Relaxed structures from a DFT study of Ru(EtCp)2 adsorbed on bare W(110)

They can include metastable forms and reference structures, such as a clean host or a free molecule. Learned potentials proposed many of the starting structures, and made any amorphous part.

A slab (C14H18RuW64), relaxed in r2SCAN+rVV10 with the first 32 atoms held:
97
Lattice="10.9511 0 0 -3.6504 10.3248 0 0 0 31" pbc="T T F"
W 0.913 1.291 5
W 3.65 1.291 5
W 6.388 1.291 5
W 9.126 1.291 5
W 0 3.872 5
W 2.738 3.872 5
W 5.476 3.872 5
W 8.213 3.872 5
W -0.913 6.453 5
W 1.825 6.453 5
W 4.563 6.453 5
W 7.301 6.453 5
W -1.825 9.034 5
W 0.913 9.034 5
W 3.65 9.034 5
W 6.388 9.034 5
W 0 0 7.235
W 2.738 0 7.235
W 5.476 0 7.235
W 8.213 0 7.235
W -0.913 2.581 7.235
W 1.825 2.581 7.235
W 4.563 2.581 7.235
W 7.301 2.581 7.235
W -1.825 5.162 7.235
W 0.913 5.162 7.235
W 3.65 5.162 7.235
W 6.388 5.162 7.235
W -2.738 7.744 7.235
W 0 7.744 7.235
W 2.738 7.744 7.235
W 5.476 7.744 7.235
W 0.916 1.283 9.472
W 3.651 1.29 9.477
W 6.386 1.29 9.473
W 9.128 1.288 9.478
W -0.021 3.863 9.469
W 2.724 3.875 9.485
W 5.464 3.875 9.462
W 8.213 3.86 9.459
W -0.9 6.447 9.504
W 1.825 6.461 9.521
W 4.548 6.464 9.484
W 7.311 6.451 9.479
W -1.803 9.024 9.478
W 0.928 9.026 9.48
W 3.669 9.043 9.463
W 6.4 9.037 9.454
W 5.489 0.01 11.622
W 8.226 0.035 11.614
W 1.819 2.544 11.635
W -0.908 2.567 11.625
W 4.547 2.587 11.628
W 7.292 2.577 11.623
W 6.387 5.122 11.563
W 8.191 7.781 11.625
W -3.631 10.312 11.629
W -0.888 10.313 11.627
W 0.898 5.072 11.713
W 3.644 5.151 11.734
W 5.484 7.739 11.678
W 2.767 7.836 11.701
W 9.129 5.12 11.757
W 0.009 7.716 11.781
C -1.645 6.978 13.456
C 4.213 7.243 13.527
H 4.494 4.947 13.64
Ru 1.69 6.381 13.686
H 5.348 7.495 13.687
H -2.449 7.737 13.702
C 3.834 5.83 13.91
C 8.957 5.616 13.957
H 7.923 5.311 14.099
C -0.321 7.33 14.139
H -0.5 2.39 14.317
C 3.317 7.98 14.463
H -0.212 8.343 14.518
H 3.215 9.057 14.466
C -1.011 5.181 14.857
C -0.021 6.192 15.014
H 0.837 3.159 15.162
C 3.2 5.782 15.209
C -0.19 2.813 15.279
H 3.036 3.693 15.501
C 2.896 7.143 15.517
H 8.793 3.594 15.655
C -1.125 3.952 15.692
H -0.217 2.005 16.013
H 0.438 6.312 15.988
C 3.244 4.583 16.103
H 4.284 4.471 16.439
H 2.382 7.49 16.403
H -0.916 4.228 16.733
H 1.287 4.646 17.039
C 2.338 4.632 17.324
H 2.539 5.515 17.934
H 2.498 3.754 17.951

A slab (C14H18RuW64), relaxed in r2SCAN+rVV10 with the first 32 atoms held:
97
Lattice="10.9511 0 0 -3.6504 10.3248 0 0 0 31" pbc="T T F"
W 0.913 1.291 5
W 3.65 1.291 5
W 6.388 1.291 5
W 9.126 1.291 5
W 0 3.872 5
W 2.738 3.872 5
W 5.476 3.872 5
W 8.213 3.872 5
W -0.913 6.453 5
W 1.825 6.453 5
W 4.563 6.453 5
W 7.301 6.453 5
W -1.825 9.034 5
W 0.913 9.034 5
W 3.65 9.034 5
W 6.388 9.034 5
W 0 0 7.235
W 2.738 0 7.235
W 5.476 0 7.235
W 8.213 0 7.235
W -0.913 2.581 7.235
W 1.825 2.581 7.235
W 4.563 2.581 7.235
W 7.301 2.581 7.235
W -1.825 5.162 7.235
W 0.913 5.162 7.235
W 3.65 5.162 7.235
W 6.388 5.162 7.235
W -2.738 7.744 7.235
W 0 7.744 7.235
W 2.738 7.744 7.235
W 5.476 7.744 7.235
W 8.213 3.861 9.443
W 0.907 1.286 9.476
W 3.645 1.293 9.476
W 6.381 1.294 9.459
W 9.144 1.296 9.459
W -0.003 3.875 9.469
W 2.734 3.869 9.476
W 5.468 3.881 9.472
W -0.921 6.463 9.48
W 1.813 6.457 9.473
W 4.543 6.461 9.471
W 7.299 6.454 9.483
W -1.822 9.043 9.496
W 0.927 9.028 9.48
W 3.659 9.025 9.489
W 6.407 9.034 9.531
W 2.726 0.047 11.638
W 5.458 0.031 11.629
W -0.892 2.561 11.614
W 1.798 2.586 11.63
W 4.542 2.604 11.629
W 7.289 2.61 11.626
W 6.337 5.146 11.608
W 9.12 5.139 11.637
W 0.921 5.167 11.622
W 3.633 5.151 11.623
W 8.192 0.11 11.65
W 5.448 7.655 11.722
W 0.03 7.752 11.674
W 2.78 7.761 11.744
W -2.663 7.719 11.799
W 7.292 10.28 11.765
H 6.874 0.976 12.716
C -2.137 6.311 13.534
C 5.006 9.574 13.499
H -1.434 5.377 13.575
C 4.294 8.244 13.571
H 3.096 8.394 13.597
H -0.228 7.385 13.744
C -1.348 7.566 13.65
H 3.274 0.153 13.852
Ru 6.791 8.327 13.998
H 1.693 0.805 14.412
H 10.136 1.449 14.468
C 7.762 6.386 14.559
C 2.635 0.361 14.737
H 7.109 5.551 14.783
C 4.838 7.703 14.839
C -1.963 8.321 14.788
C 5.509 9.927 14.815
C 9.516 0.987 15.248
H 4.661 6.696 15.196
H 3.203 1.106 15.299
H 8.591 1.581 15.258
C 8.077 7.448 15.455
C -1.235 9.406 15.517
C 5.345 8.771 15.638
H -0.254 9.001 15.807
H -1.764 9.624 16.449
H 7.744 7.559 16.479
H 0.164 0.476 16.614
C 10.206 1.079 16.599
H 5.619 8.703 16.681
H -0.469 2.11 16.821
H 9.556 0.729 17.404

The free adsorbate (C14H18Ru), relaxed in r2SCAN+rVV10:
33
C14H18Ru
Ru -0.019 0.99 -0.641
C 1.791 1.52 0.449
C 1.808 0.112 0.181
C 1.901 -0.994 1.184
C 1.387 -0.618 2.568
C 1.8 -0.043 -1.243
C 1.781 1.253 -1.845
C 1.774 2.22 -0.796
H 1.789 1.977 1.426
H 1.351 -1.861 0.805
H 2.948 -1.313 1.262
H 2.004 0.159 3.022
H 1.399 -1.48 3.236
H 0.366 -0.238 2.508
H 1.816 -0.985 -1.77
H 1.772 1.462 -2.903
H 1.759 3.292 -0.92
C -1.823 0.163 -1.539
C -1.807 -0.168 -0.144
C -1.853 -1.538 0.457
C -1.324 -2.632 -0.462
C -1.82 1.069 0.579
C -1.846 2.147 -0.358
C -1.847 1.585 -1.67
H -1.816 -0.542 -2.355
H -1.287 -1.531 1.392
H -2.889 -1.768 0.733
H -0.315 -2.394 -0.802
H -1.954 -2.746 -1.346
H -1.299 -3.594 0.052
H -1.819 1.164 1.655
H -1.863 3.198 -0.117
H -1.864 2.136 -2.597

A slab (C14H18RuW64), relaxed in rev-vdW-DF2 with the first 32 atoms held:
97
Lattice="10.9873 0 0 -3.6624 10.3589 0 0 0 31.1023" pbc="T T F"
W 0.916 1.295 5.016
W 3.662 1.295 5.016
W 6.409 1.295 5.016
W 9.156 1.295 5.016
W 0 3.885 5.016
W 2.747 3.885 5.016
W 5.494 3.885 5.016
W 8.24 3.885 5.016
W -0.916 6.474 5.016
W 1.831 6.474 5.016
W 4.578 6.474 5.016
W 7.325 6.474 5.016
W -1.831 9.064 5.016
W 0.916 9.064 5.016
W 3.662 9.064 5.016
W 6.409 9.064 5.016
W 0 0 7.259
W 2.747 0 7.259
W 5.494 0 7.259
W 8.24 0 7.259
W -0.916 2.59 7.259
W 1.831 2.59 7.259
W 4.578 2.59 7.259
W 7.325 2.59 7.259
W -1.831 5.179 7.259
W 0.916 5.179 7.259
W 3.662 5.179 7.259
W 6.409 5.179 7.259
W -2.747 7.77 7.259
W 0 7.77 7.259
W 2.747 7.77 7.259
W 5.494 7.77 7.259
W 0.919 1.288 9.5
W 3.664 1.293 9.504
W 6.407 1.296 9.503
W 9.158 1.294 9.506
W -0.02 3.876 9.494
W 2.732 3.888 9.513
W 5.481 3.888 9.49
W 8.24 3.874 9.488
W -0.903 6.469 9.53
W 4.562 6.486 9.512
W 7.335 6.474 9.505
W -1.807 9.054 9.505
W 0.932 9.056 9.51
W 3.682 9.074 9.489
W 6.422 9.066 9.482
W 1.829 6.483 9.55
W 8.256 0.038 11.647
W 6.409 5.14 11.599
W 5.51 0.013 11.659
W 1.821 2.551 11.669
W 4.562 2.596 11.664
W 7.313 2.587 11.661
W 10.075 2.575 11.659
W 5.503 7.765 11.71
W 8.217 7.81 11.656
W 2.782 7.868 11.734
W -3.642 10.347 11.663
W -0.888 10.347 11.661
W 0.899 5.089 11.752
W 9.167 5.134 11.779
W 3.655 5.168 11.755
W 0.008 7.74 11.81
C -1.651 7.011 13.492
C 4.23 7.306 13.577
H 4.523 5.005 13.68
Ru 1.703 6.41 13.717
H 5.373 7.555 13.733
H -2.461 7.776 13.745
C 3.85 5.885 13.949
C 8.99 5.643 13.991
H 7.949 5.335 14.137
C -0.325 7.367 14.171
H -0.48 2.42 14.369
C 3.347 8.045 14.525
H -0.211 8.388 14.55
H 3.243 9.13 14.532
C -1.009 5.211 14.899
C -0.018 6.228 15.051
C -0.191 2.836 15.35
H 0.851 3.173 15.261
C 3.211 5.83 15.252
H 3.011 3.733 15.56
C 2.909 7.197 15.567
H 8.819 3.627 15.716
C -1.126 3.986 15.748
H 0.442 6.356 16.032
H -0.244 2.017 16.084
C 3.261 4.629 16.152
H 4.318 4.493 16.455
H 2.388 7.543 16.459
H -0.916 4.272 16.796
H 1.331 4.759 17.168
C 2.4 4.702 17.41
H 2.551 3.806 18.029
H 2.659 5.576 18.026

A slab (C14H18RuW64), relaxed in vdW-DF2 with the first 32 atoms held:
97
Lattice="11.2424 0 0 -3.7475 10.5994 0 0 0 31.8246" pbc="T T F"
W 0.937 1.325 5.133
W 3.747 1.325 5.133
W 6.558 1.325 5.133
W 9.369 1.325 5.133
W 0 3.975 5.133
W 2.811 3.975 5.133
W 5.622 3.975 5.133
W 8.431 3.975 5.133
W -0.937 6.625 5.133
W 1.873 6.625 5.133
W 4.684 6.625 5.133
W 7.495 6.625 5.133
W -1.874 9.274 5.133
W 0.937 9.274 5.133
W 3.747 9.274 5.133
W 6.558 9.274 5.133
W 0 0 7.427
W 2.811 0 7.427
W 5.622 0 7.427
W 8.431 0 7.427
W -0.937 2.65 7.427
W 1.873 2.65 7.427
W 4.684 2.65 7.427
W 7.495 2.65 7.427
W -1.874 5.299 7.427
W 0.937 5.299 7.427
W 3.747 5.299 7.427
W 6.558 5.299 7.427
W -2.811 7.95 7.427
W 0 7.95 7.427
W 2.811 7.95 7.427
W 5.622 7.95 7.427
W 0.94 1.32 9.725
W 3.748 1.325 9.724
W 6.557 1.327 9.726
W 9.369 1.325 9.729
W -0.027 3.961 9.703
W 2.799 3.977 9.729
W 5.611 3.977 9.718
W 8.417 3.977 9.73
W -0.933 6.615 9.749
W 1.867 6.632 9.747
W 4.681 6.636 9.737
W 7.489 6.625 9.749
W -1.853 9.265 9.726
W 0.956 9.271 9.732
W 3.778 9.285 9.704
W 6.572 9.274 9.723
W 0.022 0.011 11.939
W 2.841 0.005 11.93
W 5.642 0.024 11.933
W 8.446 0.014 11.929
W 1.855 2.609 11.937
W 4.662 2.64 11.928
W 7.477 2.649 11.939
W 10.296 2.637 11.935
W 6.517 5.271 11.945
W -2.788 8.002 11.927
W 0.921 5.232 11.975
W -1.849 5.259 12.028
W 3.72 5.279 11.996
W 2.833 7.993 11.972
W 5.615 7.977 12.04
W 0.019 7.94 12.086
Ru 1.928 6.58 13.798
C -1.68 7.346 14.105
H -2.57 8.009 14.136
H 6.708 5.485 14.369
C -1.785 5.929 14.487
C 5.768 6.011 14.511
C 5.608 7.46 14.539
H 8.53 5.383 14.559
H 6.428 8.166 14.559
C -0.458 7.841 14.713
H 5.263 3.365 14.944
H -0.241 8.885 14.876
C 4.658 5.405 15.145
C 4.373 7.709 15.205
H 1.398 3.657 15.348
C -0.688 5.601 15.325
H 3.571 3.553 15.357
H 3.987 8.688 15.449
H -1.118 3.522 15.496
C 0.141 6.756 15.457
C 4.568 3.954 15.553
C 3.775 6.466 15.554
C -0.563 4.285 16.055
C 0.876 3.793 16.298
H 2.979 6.346 16.276
H 0.851 6.902 16.261
H 0.87 2.833 16.82
H 1.447 4.499 16.907
H -1.074 4.385 17.022
C 4.911 3.746 17.051
H 4.854 2.685 17.309
H 5.921 4.1 17.271
H 4.215 4.29 17.694
